Relaxed structures from a DFT study of Pd on Te's site in free-standing monolayer 2H-MoTe2

They can include metastable forms and reference structures, such as a clean host or a free molecule. Learned potentials proposed many of the starting structures, and made any amorphous part.

A slab (Mo36PdTe71, charge -1, net moment 3 μB), relaxed in r2SCAN+rVV10:
108
Lattice="21.2375 0 0 -10.6187 18.3922 0 0 0 20" pbc="T T F"
Te 17.631 2.006 8.134
Te 1.8 5.172 8.149
Te 8.784 17.334 8.129
Te 3.608 2.039 8.157
Te 0.029 2.062 8.214
Te -1.743 5.092 8.242
Te 5.331 5.121 8.249
Te 0.003 8.197 8.244
Te 5.271 17.349 8.249
Te -8.85 17.402 8.243
Te -5.288 17.362 8.245
Te 7.1 2.045 8.268
Te 10.62 2.041 8.273
Te 14.136 2.037 8.257
Te 8.866 5.115 8.277
Te 12.397 5.111 8.278
Te 15.943 5.096 8.27
Te -3.536 8.166 8.266
Te 3.55 8.192 8.267
Te 7.093 8.185 8.276
Te 10.632 8.181 8.285
Te 14.169 8.172 8.289
Te -5.312 11.238 8.285
Te -1.777 11.239 8.278
Te 1.764 11.248 8.264
Te 5.308 11.243 8.272
Te 8.855 11.244 8.277
Te 12.393 11.248 8.289
Te -7.086 14.312 8.268
Te -3.546 14.301 8.278
Te -0.012 14.3 8.271
Te 3.518 14.293 8.258
Te 7.064 14.291 8.258
Te 10.615 14.322 8.266
Te -1.767 17.364 8.266
Te 1.748 17.359 8.26
Mo 19.345 2.963 9.934
Mo 1.931 3.166 9.926
Mo 10.466 18.336 9.935
Mo 3.593 0.048 10.023
Mo 15.944 3.019 10.031
Mo 5.303 3.072 10.034
Mo -3.514 6.118 10.044
Mo 3.541 6.12 10.032
Mo 0.071 6.151 10.018
Mo 5.288 15.309 10.045
Mo -8.854 15.354 10.045
Mo 8.824 15.366 10.03
Mo 3.512 18.385 10.046
Mo 7.075 18.389 9.997
Mo 8.86 3.068 10.067
Mo 12.388 3.064 10.066
Mo 7.087 6.136 10.061
Mo 10.631 6.135 10.076
Mo 14.172 6.117 10.069
Mo -5.294 9.191 10.076
Mo -1.766 9.184 10.059
Mo 1.761 9.208 10.053
Mo 5.318 9.204 10.065
Mo 8.859 9.203 10.075
Mo 12.398 9.2 10.081
Mo -7.076 12.277 10.077
Mo -3.544 12.26 10.074
Mo -0.002 12.26 10.066
Mo 3.53 12.262 10.063
Mo 7.079 12.261 10.065
Mo 10.613 12.28 10.068
Mo -5.319 15.338 10.061
Mo -1.773 15.327 10.067
Mo 1.759 15.321 10.061
Mo -3.536 18.381 10.056
Mo -0.006 18.386 10.065
Pd 0.129 2.105 11.417
Te 7.065 2.047 11.839
Te 14.174 2.033 11.841
Te 17.733 1.995 11.843
Te 3.506 2.058 11.836
Te -1.692 4.984 11.757
Te 1.764 5.076 11.837
Te 5.303 5.107 11.834
Te 15.968 5.069 11.831
Te 0.008 8.159 11.842
Te 3.534 8.16 11.835
Te 7.079 14.325 11.837
Te 10.602 14.357 11.834
Te -5.318 17.384 11.847
Te 5.312 17.372 11.81
Te 8.823 17.425 11.845
Te -8.919 17.498 11.761
Te 10.622 2.039 11.861
Te 8.852 5.111 11.861
Te 12.404 5.103 11.865
Te -3.516 8.137 11.858
Te 7.082 8.176 11.86
Te 10.628 8.179 11.871
Te 14.175 8.163 11.866
Te -5.309 11.239 11.869
Te -1.77 11.227 11.857
Te 1.767 11.236 11.859
Te 5.306 11.245 11.858
Te 8.851 11.254 11.865
Te 12.387 11.258 11.865
Te -7.102 14.343 11.857
Te -3.551 14.311 11.858
Te -0.006 14.302 11.86
Te 3.533 14.304 11.855
Te -1.775 17.371 11.86
Te 1.765 17.365 11.856

A slab (Mo36PdTe71, charge -1, net moment 1 μB), relaxed in HSE06:
108
Lattice="21.0747 0 0 -10.5374 18.2512 0 0 0 20" pbc="T T F"
Te 3.569 2.018 8.143
Te 17.506 2.018 8.144
Te 7.048 2.021 8.248
Te 14.027 2.021 8.248
Te 0 2.068 8.21
Te -1.767 5.083 8.204
Te 1.767 5.083 8.204
Te -8.796 17.244 8.197
Te 8.796 17.244 8.197
Te 10.537 2.024 8.277
Te 5.27 5.064 8.273
Te 8.785 5.071 8.269
Te 12.289 5.071 8.269
Te 15.804 5.064 8.273
Te -3.517 8.118 8.259
Te 0 8.129 8.252
Te 3.517 8.118 8.259
Te 7.026 8.114 8.278
Te 10.537 8.116 8.291
Te 14.049 8.114 8.278
Te -5.274 11.157 8.288
Te -1.759 11.158 8.267
Te 1.759 11.158 8.267
Te 5.274 11.157 8.288
Te 8.784 11.159 8.279
Te 12.291 11.159 8.279
Te -7.029 14.198 8.261
Te -3.51 14.191 8.262
Te 0 14.192 8.277
Te 3.511 14.191 8.262
Te 7.029 14.198 8.261
Te 10.537 14.21 8.285
Te -5.266 17.232 8.268
Te -1.75 17.229 8.258
Te 1.75 17.229 8.258
Te 5.266 17.232 8.268
Mo 1.873 3.006 9.929
Mo 19.202 3.007 9.93
Mo 0 0.022 9.96
Mo 3.474 0.033 10.001
Mo 7.042 0.006 10.041
Mo 14.032 0.006 10.041
Mo 17.601 0.033 10.001
Mo 5.267 2.992 10.023
Mo 15.808 2.992 10.023
Mo -3.495 6.087 10.031
Mo 0 6.09 10.01
Mo 3.495 6.087 10.031
Mo -1.761 9.13 10.048
Mo 1.762 9.13 10.048
Mo -5.27 15.194 10.047
Mo 5.27 15.194 10.047
Mo -8.766 15.253 10.04
Mo 8.766 15.253 10.04
Mo 8.776 3.044 10.055
Mo 12.299 3.044 10.055
Mo 7.035 6.08 10.056
Mo 10.537 6.075 10.065
Mo 14.039 6.08 10.056
Mo -5.265 9.118 10.063
Mo 5.265 9.118 10.063
Mo 8.775 9.134 10.07
Mo 12.3 9.134 10.07
Mo -3.505 12.176 10.06
Mo 0 12.16 10.057
Mo 3.505 12.176 10.06
Mo 7.038 12.184 10.065
Mo 10.537 12.171 10.065
Mo 14.037 12.184 10.065
Mo -1.764 15.212 10.054
Mo 1.764 15.212 10.054
Mo 0 18.235 10.053
Pd 0 2.12 11.602
Te 3.474 2.013 11.825
Te 7.013 2.022 11.834
Te 10.537 2.022 11.833
Te 14.062 2.022 11.834
Te 17.601 2.013 11.825
Te -1.724 4.983 11.774
Te 1.724 4.982 11.774
Te 5.248 5.041 11.803
Te 15.827 5.042 11.803
Te -3.499 8.089 11.839
Te 0 8.092 11.82
Te 3.499 8.089 11.839
Te 7.018 8.103 11.85
Te 10.537 8.111 11.847
Te 14.057 8.103 11.85
Te -1.756 11.147 11.844
Te 1.756 11.147 11.844
Te -5.269 11.158 11.839
Te 5.269 11.158 11.839
Te -7.037 14.226 11.842
Te -3.517 14.202 11.846
Te 0 14.196 11.834
Te 3.517 14.202 11.846
Te 7.037 14.226 11.842
Te 10.537 14.238 11.818
Te -1.762 17.237 11.842
Te 1.762 17.237 11.842
Te -8.821 17.333 11.801
Te -5.299 17.256 11.791
Te 5.299 17.256 11.792
Te 8.822 17.333 11.801
Te 8.777 5.064 11.85
Te 12.298 5.064 11.85
Te 8.783 11.165 11.857
Te 12.292 11.165 11.857

A slab (Mo36PdTe71, charge -2, net moment 2 μB), relaxed in r2SCAN+rVV10:
108
Lattice="21.2375 0 0 -10.6187 18.3922 0 0 0 20" pbc="T T F"
Te 0.005 2.046 8.213
Te 3.579 2.029 8.154
Te 7.096 2.036 8.237
Te 14.143 2.037 8.237
Te 17.66 2.028 8.153
Te -1.773 5.144 8.159
Te 1.777 5.151 8.154
Te -3.54 8.191 8.238
Te 0.001 8.197 8.245
Te 3.542 8.193 8.237
Te -1.768 11.251 8.246
Te 1.769 11.252 8.245
Te -7.066 14.297 8.238
Te -3.529 14.301 8.246
Te 3.529 14.301 8.245
Te 7.065 14.295 8.237
Te 8.816 17.346 8.153
Te -8.82 17.35 8.159
Te -5.29 17.36 8.245
Te -1.76 17.364 8.245
Te 1.761 17.364 8.245
Te 5.29 17.36 8.244
Te 10.619 2.041 8.268
Te 5.3 5.104 8.263
Te 8.849 5.108 8.26
Te 12.39 5.108 8.26
Te 15.939 5.103 8.263
Te 7.078 8.175 8.26
Te 10.619 8.175 8.276
Te 14.161 8.175 8.261
Te -5.307 11.242 8.268
Te 5.307 11.242 8.268
Te 8.848 11.242 8.26
Te 12.39 11.242 8.261
Te 0 14.306 8.259
Te 10.619 14.318 8.263
Mo 1.867 3.123 9.915
Mo 19.377 3.109 9.915
Mo 10.61 18.291 9.915
Mo 3.534 0.008 9.995
Mo 7.101 -0.002 10.035
Mo 14.137 -0.001 10.034
Mo 17.707 0.005 9.993
Mo 5.306 3.019 10.017
Mo 15.934 3.019 10.016
Mo -3.497 6.148 10.017
Mo 0.003 6.122 9.995
Mo 7.081 6.132 10.047
Mo 14.158 6.131 10.047
Mo 3.497 6.151 10.017
Mo -1.779 9.215 10.035
Mo 1.779 9.217 10.035
Mo -3.525 12.27 10.049
Mo 0 12.259 10.047
Mo 3.525 12.271 10.049
Mo 10.618 12.261 10.047
Mo -5.298 15.31 10.035
Mo -1.772 15.329 10.047
Mo 1.773 15.329 10.046
Mo 5.297 15.31 10.034
Mo -8.813 15.356 10.018
Mo 8.811 15.356 10.017
Mo 0.001 18.376 10.049
Mo 8.841 3.064 10.051
Mo 12.398 3.064 10.05
Mo 10.619 6.121 10.058
Mo -5.303 9.189 10.051
Mo 5.304 9.19 10.051
Mo 8.84 9.202 10.058
Mo 12.398 9.202 10.059
Mo -7.082 12.271 10.051
Mo 7.083 12.271 10.05
Pd 0.013 2.051 11.429
Te 3.47 2.037 11.797
Te 7.06 2.035 11.834
Te 10.62 2.038 11.834
Te 14.179 2.036 11.833
Te 17.769 2.035 11.796
Te -1.725 5.045 11.792
Te 1.729 5.053 11.798
Te 5.27 5.086 11.792
Te 8.838 5.104 11.847
Te 12.4 5.104 11.847
Te 15.969 5.085 11.794
Te -3.521 8.16 11.834
Te 0.001 8.157 11.798
Te 3.523 8.162 11.834
Te 7.069 8.168 11.847
Te 10.619 8.175 11.843
Te 14.169 8.167 11.847
Te -5.305 11.243 11.835
Te -1.766 11.238 11.843
Te 1.767 11.239 11.843
Te 5.305 11.243 11.834
Te 8.85 11.253 11.847
Te 12.388 11.253 11.847
Te -7.083 14.329 11.834
Te -3.539 14.309 11.843
Te 0 14.306 11.835
Te 3.54 14.31 11.843
Te 7.082 14.327 11.833
Te 10.618 14.353 11.794
Te -8.882 17.441 11.793
Te -5.325 17.38 11.798
Te -1.772 17.369 11.843
Te 1.774 17.369 11.843
Te 5.326 17.38 11.797
Te 8.876 17.437 11.797

A slab (Mo36PdTe71, charge -2), relaxed in r2SCAN+rVV10:
108
Lattice="21.2375 0 0 -10.6187 18.3922 0 0 0 20" pbc="T T F"
Te 17.596 2.008 8.113
Te 3.609 2.035 8.159
Te -0.003 2.101 8.25
Te -1.749 5.096 8.244
Te 1.794 5.138 8.217
Te -8.864 17.396 8.22
Te 8.843 17.38 8.199
Te 7.111 2.033 8.257
Te 10.613 2.034 8.288
Te 14.111 2.023 8.25
Te 5.321 5.104 8.289
Te 8.86 5.11 8.285
Te 12.389 5.107 8.283
Te 15.938 5.086 8.296
Te -3.535 8.162 8.282
Te 0.006 8.183 8.274
Te 3.552 8.185 8.279
Te 7.089 8.183 8.294
Te 10.626 8.184 8.31
Te 14.163 8.173 8.299
Te -5.313 11.239 8.31
Te -1.773 11.234 8.288
Te 1.769 11.241 8.283
Te 5.316 11.248 8.304
Te 8.856 11.256 8.299
Te 12.387 11.254 8.302
Te -7.084 14.317 8.282
Te -3.541 14.296 8.28
Te -0.009 14.293 8.288
Te 3.526 14.294 8.273
Te 7.076 14.313 8.274
Te 10.617 14.339 8.306
Te 1.747 17.35 8.265
Te -5.304 17.367 8.279
Te -1.769 17.354 8.271
Te 5.282 17.355 8.273
Mo 19.258 2.98 9.936
Mo 1.935 3.078 9.949
Mo 3.522 0.044 10.024
Mo 17.704 0.036 10.008
Mo 21.2 0.017 9.981
Mo 5.328 3.006 10.041
Mo 15.909 2.971 10.033
Mo 0.044 6.138 10.046
Mo 7.099 0.004 10.061
Mo 8.847 3.062 10.075
Mo 12.385 3.06 10.073
Mo -3.502 6.114 10.058
Mo 3.53 6.138 10.055
Mo 7.1 6.133 10.074
Mo 10.627 6.123 10.086
Mo 14.152 6.118 10.076
Mo -5.299 9.181 10.089
Mo -1.766 9.193 10.075
Mo 1.774 9.204 10.072
Mo 5.316 9.195 10.085
Mo 8.849 9.213 10.094
Mo 12.401 9.209 10.096
Mo -7.089 12.284 10.091
Mo -3.531 12.267 10.086
Mo -0.002 12.251 10.08
Mo 3.528 12.27 10.081
Mo 7.091 12.285 10.086
Mo 10.619 12.282 10.091
Mo -5.304 15.319 10.071
Mo -1.779 15.322 10.076
Mo 1.765 15.321 10.072
Mo 5.292 15.308 10.063
Mo -8.835 15.385 10.066
Mo 8.821 15.384 10.061
Mo -0.006 18.37 10.071
Mo 3.497 18.388 10.054
Pd -0.025 2.219 11.442
Te -1.712 4.979 11.785
Te 1.768 5.033 11.822
Te 5.301 5.077 11.823
Te 15.957 5.051 11.816
Te 10.612 14.372 11.848
Te -5.336 17.394 11.823
Te 5.319 17.385 11.809
Te -8.898 17.493 11.824
Te 8.858 17.484 11.835
Te 3.508 2.042 11.851
Te 7.075 2.033 11.865
Te 10.616 2.03 11.86
Te 14.152 2.022 11.86
Te 17.704 2.003 11.868
Te 8.851 5.102 11.875
Te 12.398 5.097 11.876
Te -3.516 8.133 11.869
Te 0.008 8.154 11.853
Te 3.534 8.159 11.866
Te 7.08 8.17 11.878
Te 10.624 8.176 11.876
Te 14.171 8.157 11.878
Te -5.308 11.239 11.87
Te -1.769 11.227 11.875
Te 1.769 11.232 11.875
Te 5.311 11.249 11.867
Te 8.852 11.263 11.885
Te 12.388 11.26 11.887
Te -7.091 14.347 11.873
Te -3.545 14.309 11.877
Te -0.005 14.299 11.864
Te 3.534 14.309 11.873
Te 7.081 14.345 11.867
Te -1.778 17.365 11.868
Te 1.763 17.36 11.867

A slab (Mo36PdTe71, charge -2, net moment 2 μB), relaxed in HSE06:
108
Lattice="21.0747 0 0 -10.5374 18.2512 0 0 0 20" pbc="T T F"
Te 0.002 2.029 8.233
Te 3.554 2.012 8.166
Te 7.044 2.02 8.241
Te 14.033 2.02 8.24
Te 17.523 2.011 8.164
Te -1.76 5.11 8.168
Te 1.763 5.115 8.164
Te -3.513 8.131 8.241
Te 3.515 8.133 8.241
Te 1.755 11.167 8.25
Te -7.008 14.185 8.241
Te 3.501 14.191 8.249
Te 7.009 14.184 8.24
Te -8.748 17.214 8.168
Te 1.746 17.23 8.25
Te 8.745 17.21 8.163
Te 10.538 2.025 8.273
Te 5.26 5.065 8.271
Te 8.782 5.069 8.263
Te 12.295 5.069 8.263
Te 15.817 5.064 8.271
Te 0.001 8.138 8.252
Te 7.024 8.113 8.263
Te 10.538 8.112 8.281
Te 14.052 8.112 8.263
Te -5.265 11.156 8.274
Te -1.754 11.166 8.25
Te 5.266 11.156 8.273
Te 8.781 11.155 8.263
Te 12.295 11.156 8.263
Te -3.501 14.191 8.25
Te 0 14.196 8.266
Te 10.538 14.208 8.271
Te -5.246 17.225 8.252
Te -1.746 17.23 8.25
Te 5.247 17.225 8.252
Mo 1.852 3.1 9.92
Mo 19.225 3.09 9.92
Mo 10.53 18.144 9.92
Mo 3.514 0.002 9.998
Mo 7.051 0 10.035
Mo 14.025 0 10.034
Mo 17.564 0 9.997
Mo 5.272 2.995 10.017
Mo 8.773 3.042 10.048
Mo 12.304 3.042 10.047
Mo 15.805 2.994 10.016
Mo -3.471 6.109 10.017
Mo 0.003 6.085 9.998
Mo 3.473 6.111 10.016
Mo 7.031 6.088 10.044
Mo 14.046 6.087 10.044
Mo -5.262 9.118 10.048
Mo -1.768 9.148 10.034
Mo 1.769 9.149 10.034
Mo 5.265 9.119 10.048
Mo -7.028 12.177 10.048
Mo -3.496 12.177 10.047
Mo 0.001 12.164 10.045
Mo 3.497 12.177 10.047
Mo 7.03 12.176 10.047
Mo 10.538 12.163 10.044
Mo -8.738 15.233 10.017
Mo -5.255 15.188 10.035
Mo -1.759 15.212 10.045
Mo 1.76 15.212 10.045
Mo 5.256 15.187 10.034
Mo 8.738 15.233 10.016
Mo 0.001 18.234 10.047
Mo 10.538 6.072 10.054
Mo 8.771 9.133 10.054
Mo 12.305 9.132 10.054
Pd 0.01 2.029 11.485
Te 3.452 2.023 11.791
Te 7.01 2.02 11.827
Te 10.538 2.023 11.823
Te 14.067 2.02 11.827
Te 17.624 2.02 11.792
Te -1.718 5.017 11.789
Te 1.722 5.023 11.793
Te 5.232 5.049 11.782
Te 15.845 5.048 11.782
Te 8.772 5.065 11.837
Te 12.305 5.065 11.837
Te -3.496 8.101 11.827
Te 0.001 8.101 11.792
Te 3.498 8.103 11.827
Te 7.016 8.106 11.837
Te 10.538 8.112 11.83
Te 14.06 8.105 11.837
Te -5.264 11.156 11.823
Te -1.753 11.154 11.835
Te 1.754 11.154 11.836
Te 5.265 11.157 11.823
Te 8.783 11.166 11.837
Te 12.293 11.166 11.837
Te -7.026 14.215 11.828
Te -3.511 14.198 11.835
Te 0.001 14.196 11.825
Te 3.512 14.198 11.835
Te 7.026 14.214 11.827
Te 10.537 14.24 11.782
Te -5.277 17.243 11.793
Te -1.757 17.235 11.835
Te 1.758 17.235 11.835
Te 5.279 17.243 11.791
Te -8.808 17.297 11.788
Te 8.804 17.293 11.792

A slab (Mo36PdTe71, charge -2), relaxed in HSE06:
108
Lattice="21.0747 0 0 -10.5374 18.2512 0 0 0 20" pbc="T T F"
Te 17.449 1.985 8.12
Te 3.572 2.037 8.175
Te 1.795 5.123 8.212
Te -8.806 17.264 8.219
Te 8.773 17.262 8.227
Te 7.054 2.018 8.259
Te 10.528 2.019 8.295
Te 14.002 2.01 8.265
Te 0.012 2.102 8.269
Te -1.723 5.027 8.287
Te 15.82 5.05 8.299
Te 5.286 5.069 8.301
Te 8.795 5.073 8.293
Te 12.297 5.069 8.288
Te -3.504 8.09 8.286
Te 0.009 8.12 8.28
Te 3.529 8.134 8.287
Te 7.038 8.124 8.298
Te 10.548 8.122 8.316
Te 14.06 8.107 8.31
Te -5.271 11.148 8.315
Te -1.762 11.144 8.298
Te 1.754 11.159 8.285
Te 5.277 11.168 8.309
Te 8.791 11.172 8.306
Te 12.295 11.165 8.305
Te -7.031 14.204 8.287
Te -3.519 14.187 8.284
Te -0.014 14.184 8.295
Te 3.494 14.185 8.28
Te 7.025 14.21 8.28
Te 10.539 14.229 8.31
Te -5.278 17.242 8.295
Te -1.762 17.222 8.277
Te 1.726 17.218 8.269
Te 5.226 17.215 8.27
Mo 19.112 2.892 9.947
Mo -0.007 0.038 9.984
Mo 3.465 0.049 10.025
Mo 17.526 0.031 10.009
Mo 5.294 2.982 10.043
Mo 15.789 2.961 10.037
Mo 1.922 3.1 9.958
Mo 0.08 6.096 10.048
Mo 7.043 0.011 10.061
Mo 8.774 3.039 10.075
Mo 12.283 3.041 10.073
Mo -3.483 6.067 10.061
Mo 3.509 6.102 10.057
Mo 7.052 6.093 10.075
Mo 10.55 6.076 10.086
Mo 14.046 6.065 10.078
Mo -5.249 9.108 10.089
Mo -1.756 9.113 10.076
Mo 1.761 9.145 10.072
Mo 5.283 9.133 10.084
Mo 8.783 9.142 10.092
Mo 12.307 9.139 10.095
Mo -7.035 12.186 10.09
Mo -3.508 12.174 10.085
Mo 0 12.158 10.079
Mo 3.498 12.175 10.079
Mo 7.038 12.197 10.084
Mo 10.544 12.186 10.089
Mo -5.271 15.198 10.07
Mo -1.773 15.205 10.074
Mo 1.745 15.206 10.071
Mo 5.248 15.192 10.061
Mo -8.764 15.268 10.064
Mo 8.76 15.263 10.06
Mo -0.012 18.228 10.07
Mo 3.465 18.238 10.053
Pd 0.013 2.195 11.522
Te 3.476 2.037 11.842
Te 14.041 2.007 11.847
Te -1.683 4.914 11.752
Te 1.773 5.025 11.836
Te 5.267 5.043 11.814
Te 15.838 5.014 11.82
Te 0.012 8.095 11.849
Te 10.535 14.261 11.84
Te 5.261 17.243 11.811
Te -5.307 17.267 11.807
Te -8.834 17.353 11.827
Te 8.785 17.362 11.809
Te 7.02 2.018 11.863
Te 10.53 2.015 11.852
Te 17.545 1.975 11.876
Te 8.786 5.065 11.867
Te 12.304 5.057 11.872
Te -3.486 8.065 11.869
Te 3.512 8.11 11.857
Te 7.029 8.112 11.872
Te 10.545 8.115 11.868
Te 14.066 8.093 11.868
Te -1.757 11.138 11.863
Te -5.267 11.151 11.863
Te 1.754 11.152 11.87
Te 5.273 11.17 11.858
Te 8.786 11.179 11.874
Te 12.295 11.172 11.88
Te -7.038 14.233 11.865
Te -3.523 14.2 11.869
Te -0.011 14.191 11.855
Te 3.502 14.199 11.862
Te 7.029 14.24 11.859
Te -1.771 17.232 11.86
Te 1.742 17.227 11.86

A slab (Mo36PdTe71, charge -2), relaxed in HSE06:
108
Lattice="21.0747 0 0 -10.5374 18.2512 0 0 0 20" pbc="T T F"
Te 17.483 1.978 8.132
Te 3.544 2.038 8.211
Te 1.808 5.161 8.153
Te 8.721 17.196 8.157
Te -8.791 17.251 8.235
Te 0.021 2.044 8.259
Te 7.041 2.024 8.264
Te 10.533 2.024 8.295
Te 14.021 2.015 8.267
Te -1.705 5.03 8.262
Te 15.835 5.045 8.297
Te 5.281 5.081 8.289
Te 8.793 5.071 8.292
Te 12.304 5.066 8.285
Te -3.497 8.097 8.268
Te 0.012 8.15 8.256
Te 7.038 8.123 8.283
Te 10.551 8.112 8.306
Te 14.066 8.1 8.299
Te 3.53 8.155 8.268
Te -5.266 11.146 8.301
Te -1.76 11.158 8.282
Te 1.754 11.176 8.267
Te 5.269 11.165 8.292
Te 8.787 11.156 8.286
Te 12.299 11.156 8.294
Te -7.026 14.198 8.276
Te -3.516 14.192 8.279
Te -0.012 14.197 8.286
Te 3.489 14.191 8.267
Te 7.002 14.179 8.26
Te 10.53 14.21 8.294
Te -5.257 17.232 8.266
Te -1.758 17.233 8.278
Te 1.732 17.227 8.267
Te 5.231 17.213 8.278
Mo 19.163 2.9 9.948
Mo 1.848 3.209 9.943
Mo 3.53 0.012 10.027
Mo 17.565 0.001 10.009
Mo 5.286 3.018 10.04
Mo 15.815 2.966 10.039
Mo -3.465 6.077 10.046
Mo 0.105 6.12 10.017
Mo 3.497 6.127 10.04
Mo -8.77 15.235 10.048
Mo 8.724 15.238 10.039
Mo 10.405 18.176 9.954
Mo 7.034 0.003 10.059
Mo 8.774 3.038 10.073
Mo 12.295 3.043 10.072
Mo 7.044 6.102 10.067
Mo 10.554 6.074 10.08
Mo 14.059 6.063 10.073
Mo -5.242 9.105 10.076
Mo -1.758 9.127 10.058
Mo 5.283 9.137 10.069
Mo 8.784 9.134 10.079
Mo 12.312 9.129 10.083
Mo 1.766 9.167 10.054
Mo -7.026 12.178 10.077
Mo -3.506 12.174 10.073
Mo 0.002 12.168 10.067
Mo 3.495 12.182 10.067
Mo 7.032 12.177 10.069
Mo 10.534 12.168 10.071
Mo -5.267 15.205 10.062
Mo -1.768 15.21 10.069
Mo 1.749 15.213 10.066
Mo 5.247 15.175 10.053
Mo -0.004 18.235 10.07
Mo 3.471 18.244 10.054
Pd 0.092 2.067 11.511
Te -1.649 4.93 11.734
Te 14.056 2.012 11.845
Te 3.448 2.055 11.796
Te 15.86 5.023 11.814
Te 5.253 5.067 11.809
Te 0.015 8.112 11.827
Te 3.511 8.128 11.842
Te 5.266 11.167 11.847
Te -0.009 14.196 11.849
Te 7.016 14.209 11.849
Te 10.521 14.241 11.815
Te 5.268 17.234 11.801
Te -8.853 17.335 11.781
Te -5.285 17.25 11.833
Te 8.753 17.279 11.844
Te 7.007 2.025 11.854
Te 10.534 2.021 11.85
Te 17.579 1.965 11.865
Te 1.763 5.082 11.855
Te 8.781 5.068 11.858
Te 12.311 5.06 11.868
Te -3.477 8.071 11.855
Te 7.028 8.116 11.863
Te 10.548 8.112 11.858
Te 14.074 8.093 11.858
Te -5.262 11.148 11.852
Te -1.754 11.146 11.851
Te 1.754 11.163 11.859
Te 8.784 11.166 11.863
Te 12.296 11.166 11.863
Te -7.039 14.225 11.852
Te -3.522 14.199 11.858
Te 3.501 14.199 11.857
Te -1.767 17.237 11.855
Te 1.747 17.231 11.861

A slab (Mo36PdTe71, charge +1, net moment 1 μB), relaxed in HSE06:
108
Lattice="21.0747 0 0 -10.5374 18.2512 0 0 0 20" pbc="T T F"
Te -1.769 5.077 8.148
Te -8.781 17.223 8.147
Te 0.007 2.032 8.2
Te 3.516 2.046 8.181
Te 7.03 2.036 8.249
Te 17.559 2.043 8.195
Te 1.773 5.065 8.18
Te 3.521 8.113 8.25
Te 5.27 17.239 8.248
Te 8.792 17.228 8.194
Te 10.533 2.033 8.273
Te 14.046 2.036 8.258
Te 5.265 5.068 8.275
Te 8.781 5.073 8.27
Te 12.291 5.072 8.273
Te 15.807 5.073 8.258
Te -3.518 8.107 8.259
Te 0.004 8.099 8.266
Te 7.028 8.111 8.271
Te 10.534 8.11 8.276
Te 14.043 8.113 8.266
Te 5.27 11.148 8.273
Te 12.291 11.147 8.265
Te -5.271 11.152 8.272
Te -1.757 11.155 8.255
Te 1.76 11.154 8.261
Te 8.781 11.151 8.273
Te -7.032 14.193 8.259
Te -3.511 14.195 8.255
Te 0.001 14.196 8.269
Te 3.518 14.196 8.266
Te 7.029 14.189 8.259
Te 10.54 14.195 8.257
Te -5.277 17.247 8.265
Te -1.754 17.241 8.261
Te 1.759 17.242 8.266
Mo -1.766 3.103 9.945
Mo 1.771 3.052 9.949
Mo -10.489 18.211 9.944
Mo 3.429 0.032 9.995
Mo 7.026 0.021 10.042
Mo 14.069 0.011 10.046
Mo 17.594 0.018 10.006
Mo 5.245 3.008 10.032
Mo 15.83 3.036 10.033
Mo -3.471 6.049 10.028
Mo -0.014 5.995 9.996
Mo 3.471 6.08 10.032
Mo -1.764 9.123 10.04
Mo 1.775 9.117 10.042
Mo -5.275 15.205 10.039
Mo 5.286 15.222 10.046
Mo 8.789 15.235 10.033
Mo -8.792 15.264 10.028
Mo 10.539 0.002 10.055
Mo 8.769 3.047 10.058
Mo 12.299 3.041 10.058
Mo 7.027 6.085 10.058
Mo 10.536 6.083 10.065
Mo 14.057 6.087 10.054
Mo 5.266 9.113 10.058
Mo 8.78 9.126 10.065
Mo 12.292 9.125 10.062
Mo 15.802 9.114 10.054
Mo -3.508 12.171 10.051
Mo -0.001 12.159 10.05
Mo 3.514 12.168 10.055
Mo 7.026 12.173 10.059
Mo 10.544 12.173 10.054
Mo 14.037 12.17 10.054
Mo -1.764 15.214 10.05
Mo 1.763 15.214 10.053
Pd -0.049 1.998 11.635
Te 3.425 2.029 11.801
Te 7 2.03 11.841
Te 10.533 2.029 11.843
Te 14.076 2.035 11.836
Te 17.649 2.038 11.792
Te -1.712 5.008 11.827
Te 1.713 4.995 11.802
Te 5.242 5.055 11.812
Te 12.3 5.069 11.847
Te 15.83 5.064 11.823
Te -3.501 8.084 11.824
Te 0.002 8.057 11.787
Te 3.502 8.09 11.841
Te -1.756 11.143 11.839
Te 1.756 11.142 11.838
Te 5.267 11.15 11.844
Te -5.269 11.154 11.835
Te 8.784 11.16 11.847
Te -7.044 14.22 11.823
Te -3.521 14.202 11.839
Te -0.001 14.195 11.834
Te 3.524 14.202 11.838
Te 7.043 14.216 11.835
Te 10.544 14.22 11.823
Te -1.767 17.243 11.838
Te 1.768 17.245 11.838
Te -8.812 17.307 11.827
Te -5.314 17.267 11.787
Te 5.303 17.258 11.82
Te 8.833 17.309 11.792
Te 8.775 5.069 11.852
Te 7.021 8.107 11.852
Te 10.536 8.111 11.853
Te 14.052 8.11 11.85
Te 12.292 11.157 11.85
